Relaxed surfaces of Sb2Mg23Se15S8 (P1)

Miller indices refer to the conventional cell with roughly a = 10.9 Å, b = 10.9 Å, c = 14.4 Å, alpha = 122.9°, beta = 122.9°, gamma = 69.2°. A slab's termination, or an adsorbate's site, needn't be the most stable one. Unless it was free, the lattice is the bulk crystal's, which may come from another functional.

A (1-10) slab (46 Mg, 16 S, 4 Sb and 30 Se atoms), relaxed in r2SCAN with the first 32 atoms held:
96
Lattice="13.8416 0 0 2.4815 14.2576 0 0 0 24.9411" pbc="T T F"
Mg 0.802 3.526 11.198
Se 4.457 0.394 11.295
Se 5.795 7.426 11.326
Se 13.329 11.014 11.332
Mg 9.502 14.146 11.265
Mg 10.769 1.689 11.403
Se 12.121 3.884 11.424
Mg 8.322 6.875 11.41
Se 9.472 9.152 11.359
Mg 1.973 10.536 11.404
Se 8.269 2.15 11.454
Mg 4.537 5.175 11.465
Se 2.026 5.743 11.455
Mg 12.017 8.791 11.495
Mg 5.891 12.333 11.54
Se 3.247 12.876 11.522
S 11.34 0.366 13.424
Se 1.522 2.307 13.401
Mg 5.146 8.771 13.443
Mg 4.079 1.696 13.471
S 5.183 3.893 13.501
Mg 11.503 5.282 13.513
Mg 1.266 6.976 13.549
S 12.669 7.453 13.483
Se 2.61 9.188 13.479
Mg 8.773 10.43 13.523
S 6.315 10.923 13.502
Mg 12.706 12.339 13.468
Sb 10.078 12.765 13.474
Mg 7.611 3.4 13.602
Se 8.943 5.621 13.573
Sb 2.585 14.244 13.736
Sb 1.945 6.103 6.624
Se 8.22 2.205 7.131
S 4.46 0.395 7.238
Sb 8.39 6.823 7.171
Se 9.523 9.16 7.246
S 12.023 3.918 7.298
S 13.262 11.001 7.296
Se 3.135 12.862 7.257
S 6.05 7.431 7.381
Mg 14.441 3.916 7.529
Mg 4.391 5.542 7.536
Mg 10.657 2.035 7.64
Mg 6.786 0.219 7.665
Mg 12.072 9.007 7.692
Mg 5.579 12.79 7.707
Mg 15.593 10.828 7.784
Mg 3.767 1.724 9.147
S 1.333 2.189 9.218
Mg 1.525 7.061 9.179
Mg 12.552 12.322 9.212
S 10.109 12.792 9.191
Mg 0.107 0.058 9.26
Se 11.392 0.299 9.336
Mg 7.685 3.437 9.29
Se 5.166 3.887 9.327
Mg 11.486 5.171 9.261
Mg 5.131 8.799 9.278
S 8.968 5.637 9.352
S 2.705 9.303 9.406
Mg 8.909 10.634 9.356
Se 6.376 11.044 9.356
Se 12.745 7.396 9.463
Se 12.073 3.822 15.538
Mg 4.456 5.161 15.536
S 2.001 5.636 15.506
Se 5.796 7.367 15.492
Mg 12.031 8.724 15.53
S 9.584 9.123 15.503
Se 13.429 10.913 15.522
Se 4.484 0.288 15.573
Mg 10.698 1.621 15.556
S 8.276 2.137 15.613
Mg 5.865 12.187 15.618
Mg 0.774 3.511 15.668
Mg 8.344 7.023 15.706
Mg 2.1 10.435 15.733
Mg 9.562 14.183 15.75
S 3.425 12.507 15.838
Mg 8.947 10.849 17.083
Mg 7.512 3.757 17.231
Mg 1.271 7.197 17.214
Mg 12.495 12.591 17.162
Mg 0.057 0.017 17.255
Mg 3.716 1.952 17.282
Mg 11.275 5.493 17.272
Mg 5.082 9.003 17.281
Se 11.457 0.317 17.594
Se 1.285 2.134 17.739
Se 5.072 3.983 17.714
Se 12.686 7.487 17.68
Se 6.539 10.96 17.731
Se 8.875 5.741 17.847
Se 2.667 9.144 17.855
Se 10.153 12.869 17.902

A (1-10) slab (46 Mg, 16 S, 4 Sb and 30 Se atoms), relaxed in r2SCAN with the first 32 atoms held:
96
Lattice="13.8416 0 0 2.4815 14.2576 0 0 0 25.0907" pbc="T T F"
S 4.475 0.411 11.437
Mg 10.793 1.728 11.397
Se 8.258 2.145 11.433
Mg 4.513 5.296 11.422
Sb 1.884 5.723 11.428
S 5.628 7.58 11.378
Mg 12.208 8.911 11.425
Se 9.651 9.522 11.355
Mg 14.421 3.387 11.477
S 11.962 3.88 11.456
S 13.312 11.108 11.455
Mg 5.79 12.497 11.467
Se 3.23 12.836 11.527
Mg 9.395 14.19 11.503
Mg 1.899 10.615 11.556
Sb 8.232 7.201 11.69
Mg 3.774 1.736 13.401
S 10.135 12.864 13.428
Mg 0.097 0.004 13.548
Se 11.4 0.347 13.501
S 1.324 2.092 13.483
Se 5.185 3.908 13.515
Mg 11.507 5.195 13.489
Se 12.616 7.527 13.549
Mg 5.018 8.821 13.477
Se 6.367 11.05 13.543
Mg 12.565 12.368 13.455
Mg 7.696 3.458 13.56
Mg 1.37 7.199 13.592
S 2.624 9.372 13.566
Mg 8.936 10.737 13.595
S 9.064 5.484 13.703
S 1.921 5.811 7.126
Se 13.184 11.231 7.141
Se 4.498 0.49 7.168
Se 5.637 7.599 7.194
S 9.421 9.394 7.215
S 8.33 2.285 7.302
Se 12.018 4.097 7.276
S 3.198 12.912 7.266
Mg 11.756 9.246 7.604
Mg 15.627 11.055 7.638
Mg 6.934 0.397 7.676
Mg 10.655 2.062 7.7
Mg 4.19 5.619 7.74
Mg 8.054 7.538 7.696
Mg 5.528 12.781 7.653
Mg 14.481 3.939 7.803
Mg 1.323 7.084 9.133
Mg 8.862 10.739 9.132
Mg 7.672 3.464 9.296
Se 5.183 3.916 9.326
Se 12.609 7.585 9.28
Mg 5.02 8.878 9.301
Mg 2.626 14.099 9.294
Se 11.459 0.334 9.356
Mg 3.899 1.677 9.361
Se 1.358 2.076 9.367
Se 2.519 9.382 9.365
Se 6.345 11.094 9.369
Mg 12.674 12.352 9.379
Se 10.151 12.922 9.373
Mg 11.535 5.269 9.464
Se 8.902 5.833 9.469
Se 4.551 0.312 15.417
Mg 0.782 3.416 15.479
Se 5.774 7.415 15.504
Mg 10.886 1.659 15.646
Se 8.359 2.067 15.6
Se 12.126 3.893 15.629
Se 9.463 9.239 15.606
Mg 1.965 10.532 15.633
Se 13.3 11.048 15.552
Se 3.265 12.833 15.599
Mg 4.509 5.172 15.688
Se 1.983 5.68 15.695
Mg 8.32 6.922 15.664
Mg 11.994 8.824 15.727
Mg 5.861 12.318 15.735
Mg 9.616 14.007 15.684
Mg 3.933 1.889 17.246
Mg 4.989 9.12 17.231
Mg 7.464 3.681 17.319
Mg 11.273 5.625 17.283
Mg 14.94 7.363 17.348
Mg 12.529 12.661 17.397
Mg 8.719 10.941 17.453
S 11.689 0.318 17.591
Se 1.374 2.072 17.672
S 5.114 3.885 17.66
S 12.608 7.535 17.687
S 6.313 11.011 17.679
Se 8.844 5.711 17.841
Se 2.559 9.341 17.794
Sb 2.679 14.02 17.882
Sb 10.052 13.141 18.277

A (001) slab (23 Mg, 8 S, 2 Sb and 15 Se atoms), relaxed in r2SCAN with the first 19 atoms held:
48
Lattice="10.9747 0 0 -4.0209 10.3665 0 0 0 24.1465" pbc="T T F"
Mg 9.227 2.51 10.032
Se 2.905 7.029 10.124
Mg 0.484 5.982 10.332
Mg 3.005 9.639 10.31
Se 4.464 3.291 11.209
Se 6.841 6.875 11.218
S -1.831 10.21 11.224
Mg 2.126 2.306 11.539
Mg 6.816 9.433 11.51
Mg 4.573 5.8 11.744
Sb 8.428 3.136 12.508
S -0.169 6.649 12.595
Se 2.066 9.99 12.651
Mg -0.307 9.085 12.834
Mg 8.501 5.773 12.908
Mg 5.985 2.197 13.035
Se 1.468 2.972 13.949
S 3.714 6.37 13.977
Se 6.083 9.815 13.968
Se 1.547 0.323 7.13
Se 5.985 7.144 7.269
S 3.895 4.018 7.443
Sb 3.531 6.43 7.566
Mg 1.929 2.654 7.88
Mg 6.439 9.576 7.945
S 7.803 3.609 8.45
Se 5.464 0.243 8.587
Se -0.932 7.071 8.577
Mg 5.632 2.755 8.854
Mg 7.8 5.949 8.879
Mg -0.866 9.592 8.869
S 9.318 0.029 9.902
Se 0.638 3.473 9.874
Mg 1.379 5.549 14.185
Mg 3.715 8.85 14.296
Mg 10.059 2.021 14.382
Mg 5.452 5.079 14.98
Mg 3.16 1.772 15.239
Mg -3.247 8.628 15.308
Se -0.968 9.64 15.416
S 5.317 2.729 15.479
Se 7.635 6.173 15.541
Mg 7.315 1.511 16.241
Mg -1.406 4.721 16.336
Mg 0.938 8.331 16.48
S 9.431 2.416 16.738
Se 0.771 5.878 16.662
Se 3.126 9.429 16.729

A (10-1) slab (46 Mg, 16 S, 4 Sb and 30 Se atoms), relaxed in r2SCAN with the first 52 atoms held:
96
Lattice="10.9747 0 0 -3.8516 11.8681 0 0 0 32.957" pbc="T T F"
S 7.703 4.228 11.516
Mg 2.121 7.528 11.607
Se 3.738 2.879 11.874
Mg -1.718 6.129 11.866
Se -0.197 1.818 12.181
Mg 5.399 4.872 12.186
Mg 1.471 3.799 12.639
Se 6.863 0.338 12.805
Mg 8.356 2.437 13.052
Se -1.002 10.975 13.221
S 6.088 9.497 13.486
Mg 4.547 1.171 13.595
S 2.148 8.358 13.935
Sb -3.48 11.69 13.971
Mg 3.785 10.168 14.234
Se -1.634 6.97 14.314
Mg -0.089 8.941 14.685
Sb 5.326 5.588 14.755
Mg 6.955 7.676 15.034
Se 1.361 4.34 15.146
Mg 2.883 6.454 15.396
Se 8.535 2.955 15.569
Mg -0.976 5.044 15.91
S 4.555 1.661 15.998
Mg 6.125 3.587 16.341
S 0.757 0.561 16.616
Mg 2.321 2.471 16.648
Se 3.918 10.995 16.689
Mg 9.375 1.109 17.117
Se -0.076 9.677 17.132
Mg 1.516 11.678 17.382
Se 7.002 8.432 17.521
Se 2.984 7.158 17.901
Mg -2.417 10.427 17.853
S -0.912 5.767 18.285
Mg 4.635 9.096 18.286
S 6.198 4.411 18.701
Mg 0.612 7.696 18.651
Mg 7.735 6.346 18.876
Se 2.267 3.219 19.111
Mg 3.923 5.167 19.18
Se 9.269 1.897 19.568
Mg -0.136 3.94 19.748
Se 5.371 0.516 19.872
Mg 6.87 2.577 20.135
Se -2.471 11.127 20.284
Mg 2.992 1.207 20.551
S 4.633 9.851 20.659
S 0.749 8.477 20.972
Mg 6.142 11.777 21.062
Se 7.759 7.128 21.329
Mg 2.302 10.378 21.321
S 3.547 7.953 6.883
Se -0.368 6.521 7.111
Se 6.734 5.313 7.551
Mg 1.33 8.159 7.632
Mg 4.341 5.902 7.915
Se 2.777 3.978 8.127
Mg 8.452 6.913 8.21
S 6.013 1.475 8.829
Se 9.884 2.867 8.779
Mg 0.525 4.82 8.827
Mg 3.999 8.918 8.931
Mg 7.398 3.399 9.083
S 2.209 0.09 9.151
Mg 3.73 1.967 9.333
Mg 0.015 0.805 9.625
Se 5.367 10.788 9.805
Se 1.515 9.472 9.959
Mg 2.986 11.729 10.281
Se -2.441 8.149 10.461
Mg -0.946 10.241 10.558
Se 4.477 6.92 10.663
Mg 6.192 8.79 11.162
S 0.614 5.637 11.266
Se 3.845 5.853 21.717
Mg -1.562 9.122 21.757
Mg 5.344 7.836 21.9
Se -0.168 4.543 22.222
Mg 1.512 6.521 22.38
Se 6.65 3.251 22.636
Mg 8.384 5.107 22.783
S 3.027 2.018 22.874
Mg 0.743 2.381 23.089
S 10.018 0.638 23.455
Mg 7.707 1.25 23.527
Mg 3.718 0.03 23.873
Se 2.324 11.142 23.854
Sb 5.785 5.656 24.381
Mg 6.806 10.32 24.35
Se 5.183 8.404 24.558
Sb -1.602 9.811 24.579
Mg 2.691 8.781 24.735
Se 1.403 6.722 24.98
Mg -1.053 7.247 25.086
S 8.179 5.574 25.197

A (100) slab (46 Mg, 16 S, 4 Sb and 30 Se atoms), relaxed in r2SCAN with the first 51 atoms held:
96
Lattice="10.9747 0 0 3.1022 12.1434 0 0 0 32.6754" pbc="T T F"
Se 12.371 9.522 11.473
Mg 9.999 2.201 11.629
Mg 6.094 8.323 11.553
Se 9.34 4.653 12.126
Se 5.369 10.707 12.216
Mg 2.883 3.486 12.404
Mg 9.972 9.507 12.358
S 9.301 11.774 12.886
S 2.148 5.818 12.97
Mg 6.955 4.534 13.128
Mg 2.966 10.664 13.177
S 6.088 6.882 13.575
S 10.063 0.805 13.681
Mg 7.026 11.876 13.776
Mg 10.885 5.6 13.894
Mg 7.735 0.709 14.503
Se 2.984 1.977 14.524
Mg 3.785 6.721 14.566
Se 9.972 8.016 14.56
Se 7.002 3.072 15.277
Se 3.011 9.113 15.257
Mg 0.612 1.731 15.413
Sb 7.494 7.881 15.587
Se 10.898 4.156 16.002
Se 6.926 10.527 16.018
Mg 4.635 2.893 16.274
Mg 11.67 9.021 16.401
Se 10.862 11.432 16.651
Se 3.918 5.328 16.751
Mg 8.557 4.065 17.039
Mg 4.505 10.237 17.046
S 0.749 0.414 17.477
Mg 1.516 5.218 17.717
S 7.88 6.285 17.822
Mg 8.594 11.414 17.848
S 11.678 7.456 18.291
Mg 9.42 0.296 18.399
S 4.633 1.519 18.351
Mg 5.524 6.239 18.563
Se 4.684 8.602 19.029
Se 8.504 2.612 19.109
Mg 2.302 1.334 19.177
Mg 9.444 7.459 19.329
Se 1.519 3.721 19.83
Se 8.485 9.801 19.842
Mg 2.273 8.397 20.005
Mg 6.142 2.414 20.104
Sb 12.449 10.888 20.569
Se 5.418 4.825 20.714
Mg 10.115 3.627 20.794
Mg 6.147 9.648 20.87
Se 3.682 4.136 7.259
Se 11.151 10.073 7.423
Mg 12.498 12.029 8.103
S 7.76 5.447 8.3
S 3.681 11.17 8.257
Mg 1.713 4.496 8.726
Mg 5.328 5.514 8.733
Mg 9.094 10.302 8.753
Mg 13.24 9.25 8.894
Mg 3.975 2.379 8.968
S 4.497 0.036 9.183
S 11.719 6.575 9.16
Se 4.351 7.651 9.748
Mg 9.404 6.415 9.764
Se 8.396 1.354 9.867
Mg 7.724 3.77 9.898
Mg 5.19 11.888 9.939
Se 1.457 2.433 10.401
Se 8.438 8.62 10.557
Mg 6.032 0.976 10.903
Mg 2.188 7.148 11.027
Sb 5.275 3.673 11.127
Se 5.596 12.113 21.322
Se 9.34 5.95 21.352
Mg 3.023 4.797 21.678
Mg 9.903 10.917 21.663
S 6.219 1.096 22.153
S 2.266 7.178 22.226
Mg 3.291 12.034 22.445
Mg 7.021 5.784 22.569
S 6.308 8.174 22.838
S 10.184 2.201 22.858
Mg 12.355 9.635 23.065
Mg 10.86 6.744 23.221
Mg 3.984 0.992 23.311
Mg 7.762 2.458 23.5
Mg 4.06 8.31 23.565
Se 9.996 9.171 23.656
Se 3.058 3.398 23.775
Mg 7.594 9.671 24.329
Se 3.217 10.437 24.487
Se 6.907 4.428 24.59
Sb 11.708 3.067 24.856
Se 11.016 5.4 25.319
Se 6.982 11.748 25.33
